Relaxed structures: I4/mmm Ca2ZnN2(001) on P-4m2 InGaAs2(100) [zincblende (110)]

6 cells of Ca2ZnN2(001) on 3 of InGaAs2(100), with [010] along [011]; the film is strained by +1.5% and −5.0% in the plane and +0.7% along its normal. The learned potential PET-MAD placed the film on the substrate, for up to three pairs of terminations. DFT then relaxed up to 6 Å on each side of the interface, with the rest of the substrate held and the rest of the film rigid, and the same atoms of each slab alone.

The strained slab of I4/mmm Ca2ZnN2(001) alone (48 Ca, 48 N and 24 Zn atoms), relaxed in r2SCAN+rVV10:
120
Lattice="4.1287 5.929 0 -8.2574 5.929 0 0 0 38.4" pbc="T T F"
Ca -1.342 1.341 7.701
Ca -4.094 3.318 7.701
Ca 0.722 4.306 7.701
Ca -6.846 5.295 7.701
Ca -2.03 6.282 7.701
Ca -4.782 8.259 7.701
N 1.066 1.836 7.936
N -1.686 3.812 7.936
N 3.131 4.801 7.936
N -4.439 5.789 7.936
N 0.378 6.777 7.935
N -2.374 8.753 7.936
Zn 1.067 1.833 9.762
Zn -1.685 3.809 9.762
Zn 3.131 4.798 9.762
Zn -4.438 5.786 9.762
Zn 0.379 6.774 9.762
Zn -2.373 8.75 9.762
N 1.068 1.83 11.584
N -1.685 3.807 11.584
N 3.132 4.795 11.584
N -4.437 5.783 11.584
N 0.38 6.771 11.584
N -2.373 8.747 11.584
Ca -1.341 1.337 11.81
Ca -4.093 3.313 11.81
Ca 0.723 4.301 11.81
Ca -6.846 5.289 11.81
Ca -2.029 6.277 11.81
Ca -4.782 8.254 11.81
Ca 1.067 1.83 13.993
Ca -1.685 3.807 13.993
Ca 3.132 4.795 13.993
Ca -4.438 5.783 13.993
Ca 0.379 6.771 13.993
Ca -2.373 8.748 13.993
N -1.341 1.336 14.218
N -4.093 3.312 14.218
N 0.724 4.301 14.218
N -6.845 5.289 14.218
N -2.029 6.277 14.218
N -4.781 8.253 14.218
Zn -1.342 1.335 16.046
Zn -4.094 3.311 16.046
Zn 0.723 4.299 16.046
Zn -6.846 5.288 16.046
Zn -2.03 6.276 16.046
Zn -4.782 8.252 16.046
N -1.341 1.336 17.875
N -4.093 3.313 17.875
N 0.723 4.301 17.875
N -6.846 5.289 17.875
N -2.029 6.277 17.875
N -4.782 8.254 17.875
Ca 1.067 1.83 18.098
Ca -1.685 3.807 18.098
Ca 3.131 4.795 18.098
Ca -4.438 5.783 18.098
Ca 0.379 6.771 18.098
Ca -2.374 8.748 18.098
Ca -1.341 1.336 20.303
Ca -4.094 3.313 20.303
Ca 0.723 4.301 20.303
Ca -6.846 5.289 20.303
Ca -2.029 6.277 20.303
Ca -4.782 8.254 20.303
N 1.068 1.83 20.528
N -1.685 3.807 20.528
N 3.132 4.795 20.528
N -4.437 5.783 20.528
N 0.38 6.771 20.528
N -2.373 8.747 20.528
Zn 1.067 1.829 22.356
Zn -1.686 3.805 22.356
Zn 3.131 4.793 22.356
Zn -4.438 5.782 22.356
Zn 0.379 6.77 22.356
Zn -2.374 8.746 22.356
N 1.067 1.83 24.184
N -1.685 3.807 24.184
N 3.132 4.795 24.184
N -4.438 5.783 24.184
N 0.379 6.771 24.184
N -2.373 8.748 24.184
Ca -1.341 1.336 24.408
Ca -4.094 3.312 24.408
Ca 0.723 4.301 24.408
Ca -6.846 5.289 24.408
Ca -2.029 6.277 24.408
Ca -4.782 8.253 24.408
Ca 1.067 1.831 26.59
Ca -1.685 3.807 26.59
Ca 3.132 4.795 26.59
Ca -4.438 5.784 26.59
Ca 0.379 6.772 26.59
Ca -2.373 8.748 26.59
N -1.34 1.335 26.803
N -4.092 3.311 26.803
N 0.724 4.299 26.803
N -6.845 5.287 26.803
N -2.028 6.276 26.803
N -4.781 8.252 26.803
Zn -1.341 1.339 28.623
Zn -4.093 3.316 28.623
Zn 0.724 4.304 28.623
Zn -6.846 5.292 28.623
Zn -2.029 6.28 28.623
Zn -4.781 8.257 28.623
N -1.341 1.343 30.45
N -4.093 3.32 30.45
N 0.723 4.308 30.45
N -6.846 5.296 30.45
N -2.029 6.284 30.45
N -4.782 8.26 30.45
Ca 1.068 1.838 30.713
Ca -1.684 3.814 30.713
Ca 3.133 4.802 30.713
Ca -4.436 5.79 30.713
Ca 0.38 6.778 30.713
Ca -2.372 8.755 30.713

The interface (36 As, 48 Ca, 18 Ga, 18 In, 48 N and 24 Zn atoms), relaxed in r2SCAN+rVV10:
192
Lattice="4.1287 5.929 0 -8.2574 5.929 0 0 0 64" pbc="T T F"
As -2.07 4.101 7.661
As 2.058 4.101 7.661
As -2.07 10.031 7.661
In -4.135 5.509 8.299
In -0.006 5.509 8.299
In -4.135 11.438 8.299
As 0 1.605 9.907
Ga -2.063 2.978 9.861
Ga 2.066 2.978 9.861
As -4.128 7.534 9.907
As 0 7.534 9.907
Ga -2.063 8.907 9.861
As -2.064 4.307 11.976
As 2.065 4.307 11.976
In -4.128 5.923 11.999
In 0.001 5.923 11.999
As -2.064 10.236 11.976
In -4.128 11.852 11.999
As 0 1.602 14.049
Ga -2.064 2.965 14.049
Ga 2.064 2.965 14.049
As -4.129 7.531 14.049
As 0 7.531 14.049
Ga -2.064 8.893 14.049
In 0 0 16.113
As -2.064 4.327 16.113
As 2.064 4.327 16.113
In -4.129 5.929 16.113
In 0 5.929 16.113
As -2.064 10.256 16.113
As 0 1.602 18.177
Ga -2.064 2.965 18.177
Ga 2.064 2.965 18.177
As -4.129 7.531 18.177
As 0 7.531 18.177
Ga -2.064 8.893 18.177
In 0 0 20.241
As -2.064 4.327 20.241
As 2.064 4.327 20.241
In -4.129 5.929 20.241
In 0 5.929 20.241
As -2.064 10.256 20.241
As 0 1.602 22.306
Ga -2.064 2.965 22.306
Ga 2.064 2.965 22.306
As -4.129 7.531 22.306
As 0 7.531 22.306
Ga -2.064 8.893 22.306
In 0 0 24.37
As -2.064 4.327 24.37
As 2.064 4.327 24.37
In -4.129 5.929 24.37
In 0 5.929 24.37
As -2.064 10.256 24.37
Ga -2.067 2.937 26.378
As -4.139 7.554 26.417
Ga -2.051 8.884 26.403
As 0.002 1.587 26.453
Ga 2.059 2.998 26.519
As 0.009 7.494 26.456
As -2.101 4.421 28.354
As -2.078 10.321 28.431
In 0.081 5.838 28.504
In 4.039 5.925 28.537
In -4.165 6.053 28.549
As 2.087 4.194 28.75
Ga -2.037 2.623 29.945
Ga -2.044 8.496 30.015
As 0.051 7.42 30.61
As -0.087 1.437 30.73
As -4.008 7.316 30.835
Ga -6.21 8.811 31.089
N 2.029 3.39 32.932
Ca 1.694 5.99 33.04
Ca -3.124 4.885 33.243
Ca -3.715 9.775 33.165
Ca -0.46 2.855 33.318
Ca -5.89 6.633 33.281
Ca -1.047 7.777 33.384
N -5.514 4.311 33.526
N -2.778 2.423 33.612
N -0.04 0.299 33.715
N -0.662 5.298 33.653
N -3.553 7.367 33.762
Zn 2.077 3.399 34.913
Zn -2.782 2.399 35.425
Zn -5.535 4.306 35.363
Zn -0.05 0.337 35.505
Zn -0.697 5.305 35.459
Zn -3.508 7.338 35.546
N 2.029 3.347 36.739
N -2.783 2.356 37.246
N -5.554 4.341 37.187
N -0.043 0.387 37.326
N -0.717 5.32 37.286
Ca -0.382 2.85 37.411
Ca 1.681 5.838 37.402
Ca -5.896 6.795 37.409
N -3.493 7.311 37.358
Ca -3.822 9.777 37.413
Ca -3.13 4.84 37.464
Ca -1.074 7.788 37.474
Ca -0.04 0.386 39.643
Ca -2.792 2.362 39.643
Ca 2.025 3.35 39.643
Ca -5.545 4.338 39.643
Ca -0.728 5.327 39.643
Ca -3.48 7.303 39.643
N -0.383 2.856 39.868
N -3.136 4.832 39.868
N 1.681 5.82 39.868
N -5.888 6.809 39.868
N -1.071 7.797 39.868
N -3.824 9.773 39.868
Zn -0.384 2.855 41.696
Zn -3.137 4.831 41.696
Zn 1.68 5.819 41.696
Zn -5.889 6.807 41.696
Zn -1.072 7.795 41.696
Zn -3.825 9.772 41.696
N -0.384 2.856 43.525
N -3.136 4.833 43.525
N 1.681 5.821 43.525
N -5.888 6.809 43.525
N -1.072 7.797 43.525
N -3.824 9.773 43.525
Ca -0.04 0.386 43.748
Ca -2.792 2.362 43.748
Ca 2.024 3.35 43.748
Ca -5.545 4.338 43.748
Ca -0.728 5.327 43.748
Ca -3.48 7.303 43.748
Ca -0.384 2.856 45.953
Ca -3.136 4.832 45.953
Ca 1.681 5.821 45.953
Ca -5.889 6.809 45.953
Ca -1.072 7.797 45.953
Ca -3.824 9.773 45.953
N -0.039 0.386 46.178
N -2.792 2.362 46.178
N 2.025 3.35 46.178
N -5.544 4.338 46.178
N -0.727 5.326 46.178
N -3.48 7.303 46.178
Zn -0.04 0.384 48.006
Zn -2.793 2.361 48.006
Zn 2.024 3.349 48.006
Zn -5.545 4.337 48.006
Zn -0.728 5.325 48.006
Zn -3.481 7.301 48.006
N -0.04 0.386 49.834
N -2.792 2.362 49.834
N 2.025 3.35 49.834
N -5.544 4.338 49.834
N -0.728 5.327 49.834
N -3.48 7.303 49.834
Ca -0.384 2.856 50.058
Ca -3.136 4.832 50.058
Ca 1.68 5.82 50.058
Ca -5.889 6.809 50.058
Ca -1.072 7.797 50.058
Ca -3.824 9.773 50.058
Ca -0.04 0.386 52.24
Ca -2.792 2.362 52.24
Ca 2.025 3.351 52.24
Ca -5.545 4.339 52.24
Ca -0.728 5.327 52.24
Ca -3.48 7.303 52.24
N -0.383 2.854 52.453
N -3.135 4.831 52.453
N 1.682 5.819 52.453
N -5.887 6.807 52.453
N -1.071 7.795 52.453
N -3.823 9.772 52.453
Zn -0.383 2.859 54.273
Zn -3.136 4.836 54.273
Zn 1.681 5.824 54.273
Zn -5.888 6.812 54.273
Zn -1.071 7.8 54.273
Zn -3.824 9.777 54.273
N -0.384 2.863 56.1
N -3.136 4.839 56.1
N 1.681 5.828 56.1
N -5.888 6.816 56.1
N -1.072 7.804 56.1
N -3.824 9.78 56.1
Ca -0.039 0.393 56.363
Ca -2.791 2.369 56.363
Ca 2.026 3.357 56.363
Ca -5.543 4.346 56.363
Ca -0.727 5.334 56.363
Ca -3.479 7.31 56.363
